Relaxed point defects in GeSi9 (R-3m)

Each is one defect in a periodic cell, named by the atoms that it adds and removes. Nearby atoms may have rearranged, and its site needn't be the most stable one. Unless it was free, the lattice is the bulk crystal's, which may come from another functional.

One interstitial Ge atom (Ge63Si558, charge +2), relaxed in r2SCAN:
621
Lattice="13.5271 16.7354 0 -7.7298 20.0825 0 7.7298 -2.2314 31.5484" pbc="T T T"
Ge -0.007 2.233 0.447
Ge -1.934 5.571 0.447
Ge 1.93 5.576 0.447
Ge 0.002 8.918 0.448
Ge 3.861 8.923 0.448
Ge 1.94 12.273 0.446
Ge 5.793 12.273 0.447
Ge 9.642 12.281 0.445
Ge 0.014 15.627 0.444
Ge 3.869 15.623 0.446
Ge 7.723 15.621 0.447
Ge 11.575 15.626 0.444
Ge -3.791 15.66 0.397
Ge -1.917 18.974 0.444
Ge 1.935 18.967 0.447
Ge 5.797 18.967 0.446
Ge 9.655 18.967 0.448
Ge -3.862 22.32 0.447
Ge 0.003 22.313 0.449
Ge 3.865 22.306 0.445
Ge 7.73 22.306 0.446
Ge 5.795 25.639 0.444
Ge 9.662 25.638 0.444
Ge -1.934 25.663 0.447
Ge 1.926 25.652 0.446
Ge 7.731 28.917 0.396
Ge -0.009 29.006 0.446
Ge 5.719 32.398 0.394
Ge -1.91 12.258 0.451
Ge -5.797 18.992 0.452
Ge 3.842 28.994 0.451
Ge 7.724 31.235 1.915
Si -0.001 2.236 2.847
Si 1.933 5.578 2.847
Si 0.005 8.92 2.847
Si 3.862 8.924 2.848
Si 7.72 8.922 2.846
Si -1.907 12.254 2.849
Si 1.935 12.269 2.846
Si 5.786 12.27 2.848
Si 9.627 12.266 2.845
Si 0.028 15.612 2.845
Si 3.871 15.619 2.846
Si 7.726 15.621 2.848
Si 11.583 15.651 2.845
Si -1.923 18.997 2.845
Si 1.933 18.966 2.847
Si 5.796 18.966 2.846
Si 9.657 18.975 2.848
Si -3.864 22.323 2.847
Si 0.001 22.321 2.848
Si 3.858 22.306 2.846
Si 7.727 22.311 2.847
Si 11.599 22.306 2.848
Si 5.774 25.636 2.845
Si 9.683 25.635 2.845
Si -1.935 25.663 2.848
Si 1.926 25.658 2.845
Si 3.836 28.993 2.849
Si -3.773 15.672 2.898
Si -5.798 18.999 2.85
Si 7.729 28.896 2.9
Si 5.699 32.411 2.9
Si 1.931 3.348 3.626
Si 0 6.689 3.626
Si 3.863 6.694 3.626
Si -1.927 10.026 3.633
Si 1.932 10.04 3.626
Si 5.792 10.041 3.626
Si 0.009 13.386 3.633
Si 3.861 13.39 3.626
Si 7.709 13.392 3.628
Si 1.947 16.738 3.627
Si 5.797 16.737 3.625
Si 9.648 16.747 3.627
Si 13.52 16.745 3.634
Si -3.859 20.095 3.632
Si 0.012 20.094 3.628
Si 3.864 20.078 3.625
Si 7.724 20.083 3.625
Si 11.592 20.078 3.627
Si -1.931 23.433 3.626
Si 1.934 23.43 3.625
Si 5.79 23.411 3.626
Si 9.665 23.41 3.628
Si -0.003 26.775 3.626
Si 3.857 26.765 3.633
Si 1.916 30.123 3.632
Si -3.824 13.362 3.664
Si 11.497 13.443 3.663
Si -1.842 16.788 3.662
Si 7.73 26.664 3.663
Si 5.753 30.1 3.664
Si 7.727 33.518 3.663
Si 1.931 3.349 5.984
Si 0 6.692 5.984
Si 3.863 6.694 5.984
Si -1.93 10.036 5.99
Si 1.933 10.04 5.984
Si 5.793 10.04 5.983
Si 9.654 10.038 5.989
Si 0.003 13.386 5.99
Si 3.864 13.388 5.984
Si 7.723 13.387 5.987
Si 11.58 13.395 6.014
Si -1.923 16.742 6.013
Si 1.935 16.734 5.986
Si 5.797 16.736 5.983
Si 9.658 16.74 5.985
Si 13.524 16.741 5.991
Si -3.865 20.089 5.99
Si 0 20.086 5.987
Si 3.862 20.08 5.983
Si 7.727 20.084 5.983
Si 11.593 20.083 5.984
Si -1.934 23.432 5.984
Si 1.929 23.429 5.983
Si 5.792 23.424 5.985
Si 9.663 23.425 5.987
Si -0.004 26.775 5.984
Si 3.858 26.772 5.99
Si 7.727 26.762 6.014
Si 5.792 30.122 6.021
Si 9.663 30.121 6.02
Si 7.727 33.474 6.02
Si 1.931 1.118 6.767
Si -0.002 4.461 6.765
Si 3.863 4.462 6.764
Si 1.931 7.808 6.763
Si 5.795 7.808 6.763
Si 0.001 11.154 6.766
Si 3.863 11.156 6.765
Si 7.723 11.156 6.766
Si -1.923 14.505 6.773
Si 1.934 14.504 6.767
Si 5.794 14.505 6.765
Si 9.646 14.512 6.776
Si 13.518 14.512 6.774
Si -3.86 17.86 6.773
Si 0.012 17.857 6.776
Si 3.866 17.851 6.766
Si 7.726 17.853 6.766
Si 11.59 17.853 6.767
Si -1.931 21.202 6.766
Si 1.933 21.199 6.766
Si 5.794 21.194 6.766
Si 9.66 21.194 6.766
Si -0.001 24.544 6.765
Si 3.862 24.54 6.766
Si 7.726 24.527 6.776
Si 11.594 24.539 6.766
Si 1.927 27.889 6.766
Si 5.791 27.88 6.773
Si 9.664 27.88 6.773
Si 3.851 31.24 6.773
Si 7.728 31.238 6.78
Si 1.931 1.117 9.123
Si 3.863 4.463 9.12
Si 1.932 7.809 9.119
Si 5.796 7.809 9.119
Si 0 11.156 9.122
Si 3.864 11.156 9.121
Si 7.727 11.156 9.122
Si 11.591 11.158 9.13
Si -1.933 14.505 9.13
Si 1.931 14.504 9.123
Si 5.795 14.504 9.122
Si 9.655 14.507 9.13
Si 13.523 14.505 9.131
Si -3.866 17.853 9.13
Si 0.002 17.853 9.13
Si 3.863 17.851 9.123
Si 7.728 17.853 9.122
Si 11.593 17.851 9.123
Si -1.934 21.2 9.122
Si 1.93 21.199 9.122
Si 5.794 21.198 9.122
Si 9.661 21.197 9.123
Si 13.526 21.198 9.121
Si -0.002 24.546 9.121
Si 3.862 24.545 9.122
Si 7.727 24.539 9.129
Si 11.595 24.544 9.122
Si 1.93 27.892 9.122
Si 5.795 27.89 9.13
Si 9.661 27.889 9.13
Si 7.728 31.239 9.136
Si 3.863 2.232 9.9
Si 1.931 5.577 9.898
Si 5.795 5.578 9.898
Si 0 8.923 9.898
Si 3.864 8.924 9.897
Si 7.727 8.924 9.899
Si -1.932 12.27 9.901
Si 1.932 12.271 9.898
Si 5.796 12.272 9.899
Si 9.656 12.274 9.902
Si 0.001 15.62 9.902
Si 3.863 15.619 9.899
Si 7.724 15.622 9.903
Si 11.589 15.621 9.903
Si 15.457 15.622 9.903
Si -1.932 18.969 9.902
Si 1.933 18.968 9.903
Si 5.795 18.967 9.899
Si 9.661 18.966 9.901
Si 13.525 18.966 9.899
Si -0.001 22.314 9.899
Si 3.862 22.313 9.9
Si 7.728 22.308 9.903
Si 11.594 22.312 9.899
Si 1.93 25.661 9.899
Si 5.794 25.656 9.903
Si 9.661 25.655 9.901
Si 3.861 29.007 9.902
Si 7.728 29.005 9.904
Si 5.793 32.355 9.905
Si 9.662 32.356 9.904
Si 3.863 2.232 12.256
Si 1.932 5.578 12.254
Si 5.796 5.579 12.254
Si 0 8.925 12.254
Si 3.865 8.925 12.254
Si 7.729 8.926 12.255
Si -1.934 12.272 12.257
Si 1.932 12.272 12.254
Si 5.796 12.272 12.255
Si 9.66 12.273 12.258
Si 13.524 12.274 12.261
Si -0.002 15.619 12.258
Si 3.864 15.62 12.255
Si 7.726 15.621 12.258
Si 11.593 15.62 12.259
Si 15.457 15.621 12.259
Si -1.935 18.967 12.258
Si 1.932 18.968 12.258
Si 5.797 18.967 12.256
Si 9.661 18.966 12.257
Si 13.526 18.967 12.256
Si -0.002 22.314 12.255
Si 3.863 22.314 12.256
Si 7.729 22.311 12.257
Si 11.594 22.313 12.255
Si 1.931 25.662 12.255
Si 5.796 25.66 12.258
Si 9.662 25.66 12.257
Si 3.863 29.008 12.258
Si 7.728 29.007 12.26
Si 9.66 32.355 12.26
Si 3.863 0.001 13.035
Si 1.931 3.347 13.033
Si 5.796 3.347 13.032
Si 3.864 6.694 13.031
Si 7.728 6.694 13.032
Si 1.933 10.04 13.031
Si 5.797 10.04 13.031
Si 9.661 10.041 13.034
Si -0.001 13.387 13.032
Si 3.864 13.387 13.031
Si 7.727 13.389 13.033
Si 11.592 13.388 13.036
Si -1.934 16.735 13.034
Si 1.931 16.735 13.032
Si 5.795 16.736 13.034
Si 9.66 16.735 13.034
Si 13.525 16.736 13.035
Si -0.001 20.083 13.033
Si 3.865 20.083 13.033
Si 7.729 20.08 13.035
Si 11.594 20.081 13.033
Si 1.931 23.43 13.032
Si 5.796 23.427 13.032
Si 9.661 23.427 13.033
Si 13.526 23.428 13.031
Si 3.863 26.776 13.033
Si 7.729 26.774 13.034
Si 11.595 26.775 13.032
Si 5.796 30.123 13.035
Si 9.661 30.122 13.034
Si 7.728 33.471 13.035
Si 3.864 0.001 15.391
Si 5.797 3.348 15.388
Si 3.864 6.695 15.387
Si 7.729 6.695 15.388
Si 1.932 10.041 15.387
Si 5.797 10.042 15.387
Si 9.662 10.041 15.39
Si 0 13.388 15.388
Si 3.864 13.389 15.387
Si 7.729 13.389 15.389
Si 11.593 13.389 15.392
Si 15.459 13.388 15.391
Si -1.933 16.736 15.39
Si 1.932 16.736 15.388
Si 5.796 16.736 15.389
Si 9.661 16.735 15.39
Si 13.526 16.736 15.391
Si -0.001 20.084 15.389
Si 3.865 20.083 15.389
Si 7.729 20.081 15.391
Si 11.594 20.082 15.389
Si 15.459 20.083 15.389
Si 1.932 23.43 15.387
Si 5.797 23.428 15.388
Si 9.661 23.428 15.388
Si 13.526 23.429 15.387
Si 3.865 26.776 15.389
Si 7.729 26.775 15.39
Si 11.595 26.775 15.388
Si 5.797 30.123 15.39
Si 9.661 30.123 15.389
Si 3.865 4.463 16.165
Si 7.73 4.463 16.165
Si 1.931 7.809 16.164
Si 5.796 7.81 16.164
Si 9.662 7.809 16.165
Si 0 11.156 16.165
Si 3.864 11.157 16.164
Si 7.729 11.157 16.165
Si 11.594 11.156 16.167
Si -1.933 14.503 16.165
Si 1.932 14.504 16.164
Si 5.797 14.504 16.164
Si 9.661 14.503 16.167
Si 13.527 14.504 16.168
Si 7.729 17.849 16.168
Si 0 17.851 16.165
Si 3.864 17.852 16.165
Si 11.594 17.85 16.168
Si 15.459 17.851 16.168
Si -1.932 21.199 16.166
Si 1.933 21.198 16.165
Si 5.797 21.197 16.167
Si 9.662 21.196 16.167
Si 13.526 21.197 16.166
Si 3.865 24.544 16.165
Si 7.729 24.543 16.165
Si 11.594 24.543 16.165
Si 5.798 27.891 16.167
Si 9.662 27.89 16.165
Si 7.729 31.238 16.167
Si 9.661 34.586 16.167
Si 5.798 1.116 18.522
Si 3.865 4.463 18.521
Si 7.731 4.463 18.521
Si 1.932 7.808 18.519
Si 5.798 7.81 18.52
Si 9.664 7.809 18.521
Si -0.001 11.156 18.52
Si 3.864 11.157 18.52
Si 7.73 11.157 18.521
Si 11.596 11.157 18.523
Si 1.932 14.505 18.52
Si 5.797 14.504 18.519
Si 9.662 14.504 18.523
Si 13.528 14.504 18.524
Si 0 17.853 18.521
Si 3.865 17.853 18.521
Si 7.729 17.851 18.523
Si 11.594 17.852 18.524
Si 15.46 17.852 18.524
Si 1.933 21.2 18.52
Si 5.797 21.198 18.523
Si 9.661 21.198 18.523
Si 13.526 21.198 18.522
Si 3.865 24.544 18.521
Si 7.728 24.544 18.521
Si 11.593 24.544 18.521
Si 5.798 27.891 18.523
Si 9.661 27.892 18.521
Si 7.73 31.239 18.523
Si 11.594 31.24 18.52
Si 9.663 34.587 18.523
Si 3.866 2.231 19.299
Si 5.798 5.578 19.297
Si 9.663 5.577 19.299
Si 3.864 8.924 19.295
Si 7.732 8.924 19.295
Si 11.595 8.924 19.299
Si 1.932 12.272 19.295
Si 5.797 12.272 19.295
Si 9.663 12.271 19.299
Si 13.528 12.272 19.3
Si -0.001 15.62 19.295
Si 3.865 15.62 19.295
Si 7.729 15.619 19.299
Si 11.595 15.619 19.3
Si 15.46 15.62 19.3
Si -1.932 18.967 19.299
Si 1.932 18.968 19.297
Si 5.797 18.966 19.299
Si 9.661 18.966 19.3
Si 13.527 18.966 19.3
Si 0.001 22.314 19.299
Si 3.865 22.314 19.3
Si 7.729 22.313 19.3
Si 11.593 22.313 19.299
Si 15.459 22.312 19.298
Si 5.796 25.659 19.299
Si 9.66 25.66 19.296
Si 13.526 25.659 19.295
Si 7.73 29.007 19.299
Si 11.593 29.008 19.296
Si 9.662 32.355 19.299
Si 3.865 2.232 21.656
Si 7.73 2.233 21.655
Si 5.798 5.578 21.653
Si 9.663 5.577 21.655
Si 3.866 8.924 21.65
Si 7.734 8.924 21.65
Si 11.596 8.924 21.655
Si 1.932 12.273 21.65
Si 5.8 12.272 21.65
Si 9.664 12.272 21.654
Si 13.528 12.273 21.657
Si -0.001 15.623 21.651
Si 3.866 15.621 21.65
Si 7.731 15.62 21.655
Si 11.596 15.62 21.656
Si 15.461 15.62 21.656
Si -1.932 18.968 21.655
Si 1.932 18.971 21.652
Si 5.797 18.967 21.656
Si 9.662 18.967 21.656
Si 13.527 18.967 21.657
Si 3.864 22.315 21.656
Si 7.728 22.314 21.656
Si 11.593 22.313 21.655
Si 15.46 22.313 21.654
Si 5.796 25.661 21.655
Si 9.659 25.66 21.651
Si 13.525 25.659 21.651
Si 7.73 29.008 21.655
Si 11.592 29.008 21.651
Si 9.662 32.356 21.654
Si 5.797 3.347 22.432
Si 3.865 6.693 22.428
Si 7.731 6.693 22.43
Si 11.595 6.693 22.433
Si 1.932 10.039 22.423
Si 5.801 10.039 22.422
Si 9.664 10.04 22.43
Si 13.527 10.041 22.433
Si -0.002 13.389 22.423
Si 3.866 13.388 22.423
Si 7.732 13.387 22.429
Si 11.595 13.388 22.433
Si 15.46 13.388 22.433
Si 1.933 16.738 22.423
Si 5.798 16.734 22.43
Si 9.663 16.735 22.433
Si 13.528 16.735 22.433
Si 17.392 16.735 22.433
Si 0 20.084 22.431
Si 3.865 20.083 22.431
Si 7.729 20.082 22.433
Si 11.595 20.081 22.433
Si 15.46 20.081 22.433
Si 1.932 23.429 22.434
Si 5.796 23.43 22.434
Si 9.66 23.429 22.431
Si 13.527 23.428 22.43
Si 7.728 26.776 22.431
Si 11.592 26.774 22.423
Si 9.662 30.124 22.431
Si 11.594 33.471 22.431
Si 5.798 3.347 24.788
Si 9.663 3.348 24.79
Si 3.867 6.692 24.785
Si 7.733 6.692 24.786
Si 11.595 6.693 24.79
Si 1.932 10.037 24.778
Si 5.807 10.037 24.776
Si 9.665 10.04 24.787
Si 13.527 10.041 24.789
Si 3.869 13.39 24.778
Si 7.734 13.388 24.786
Si 11.596 13.388 24.789
Si 15.459 13.389 24.789
Si 1.933 16.746 24.777
Si 5.798 16.737 24.786
Si 9.663 16.736 24.789
Si 13.528 16.736 24.79
Si 17.391 16.736 24.789
Si -0.001 20.086 24.787
Si 3.865 20.086 24.788
Si 7.729 20.082 24.789
Si 11.594 20.082 24.789
Si 15.46 20.082 24.789
Si 5.796 23.431 24.791
Si 9.659 23.428 24.787
Si 13.526 23.427 24.786
Si 7.727 26.776 24.787
Si 11.586 26.771 24.777
Si 9.66 30.125 24.787
Si 13.523 30.126 24.778
Si 11.594 33.474 24.787
Si 3.872 11.152 25.539
Si 1.932 14.51 25.539
Si 13.52 27.888 25.539
Si 5.796 1.116 25.566
Si 3.865 4.461 25.566
Si 7.73 4.461 25.567
Si 5.8 7.807 25.56
Si 9.663 7.809 25.566
Si 13.526 7.81 25.567
Si 7.733 11.156 25.562
Si 11.595 11.157 25.567
Si 15.458 11.157 25.567
Si 5.8 14.504 25.56
Si 9.664 14.504 25.567
Si 13.527 14.504 25.568
Si 17.39 14.505 25.567
Si 7.731 17.85 25.566
Si -0.001 17.854 25.562
Si 3.866 17.853 25.562
Si 11.595 17.85 25.568
Si 15.459 17.85 25.569
Si 1.932 21.199 25.567
Si 5.798 21.198 25.567
Si 9.662 21.196 25.567
Si 13.527 21.196 25.566
Si 3.864 24.545 25.57
Si 7.729 24.544 25.568
Si 11.593 24.542 25.562
Si 15.461 24.542 25.56
Si 9.66 27.891 25.561
Si 11.593 31.241 25.561
Si 5.798 1.118 27.924
Si 7.732 4.461 27.925
Si 11.594 4.463 27.928
Si 5.806 7.804 27.919
Si 9.665 7.807 27.924
Si 13.524 7.809 27.925
Si 3.893 11.14 27.894
Si 7.739 11.152 27.92
Si 11.596 11.155 27.926
Si 15.456 11.156 27.925
Si 1.932 14.536 27.895
Si 5.805 14.508 27.919
Si 9.665 14.504 27.925
Si 13.527 14.504 27.926
Si 17.39 14.506 27.925
Si 0 17.861 27.92
Si 3.865 17.861 27.921
Si 7.73 17.853 27.924
Si 11.595 17.851 27.927
Si 15.459 17.851 27.927
Si 1.933 21.203 27.926
Si 5.796 21.2 27.925
Si 9.659 21.196 27.925
Si 13.526 21.195 27.924
Si 17.394 21.195 27.924
Si 7.726 24.543 27.926
Si 11.586 24.539 27.92
Si 15.46 24.536 27.919
Si 9.653 27.887 27.919
Si 13.499 27.875 27.895
Si 11.587 31.243 27.92
Si 1.932 12.271 28.535
Si 7.729 2.231 28.702
Si 5.798 5.574 28.699
Si 9.661 5.577 28.703
Si 3.867 8.915 28.683
Si 7.733 8.923 28.698
Si 11.593 8.925 28.702
Si 15.456 8.925 28.699
Si 5.806 12.274 28.682
Si 9.665 12.274 28.7
Si 13.526 12.273 28.702
Si 17.386 12.274 28.698
Si 3.871 15.624 28.684
Si 7.735 15.622 28.697
Si 11.596 15.62 28.702
Si 15.458 15.62 28.703
Si 19.321 15.621 28.699
Si 1.933 18.971 28.7
Si 5.8 18.968 28.7
Si 9.663 18.965 28.702
Si 13.527 18.964 28.702
Si 17.391 18.964 28.701
Si 3.866 22.314 28.703
Si 7.729 22.312 28.702
Si 11.594 22.309 28.699
Si 15.459 22.307 28.697
Si 5.796 25.661 28.702
Si 9.659 25.658 28.699
Si 13.525 25.65 28.684
Si 11.585 29.009 28.683
Si 13.52 32.361 28.684
Ge 15.46 29.006 30.934
Ge 7.73 2.232 31.102
Ge 5.806 5.571 31.1
Ge 9.664 5.575 31.104
Ge 13.521 5.579 31.102
Ge 3.916 8.898 31.084
Ge 7.75 8.915 31.098
Ge 11.597 8.922 31.102
Ge 15.449 8.921 31.1
Ge 5.842 12.241 31.083
Ge 9.672 12.271 31.101
Ge 13.526 12.271 31.101
Ge 17.382 12.276 31.097
Ge 7.736 15.623 31.097
Ge 11.596 15.622 31.102
Ge 15.457 15.62 31.103
Ge 19.32 15.628 31.1
Ge 3.861 15.673 31.085
Ge 1.932 18.99 31.101
Ge 5.797 18.977 31.101
Ge 9.66 18.967 31.102
Ge 13.527 18.966 31.102
Ge 17.393 18.966 31.101
Ge 3.865 22.319 31.103
Ge 7.722 22.312 31.102
Ge 11.584 22.307 31.099
Ge 15.458 22.305 31.096
Ge 9.643 25.65 31.1
Ge 13.478 25.636 31.085
Ge 11.545 28.978 31.084
Ge 13.529 32.411 31.085
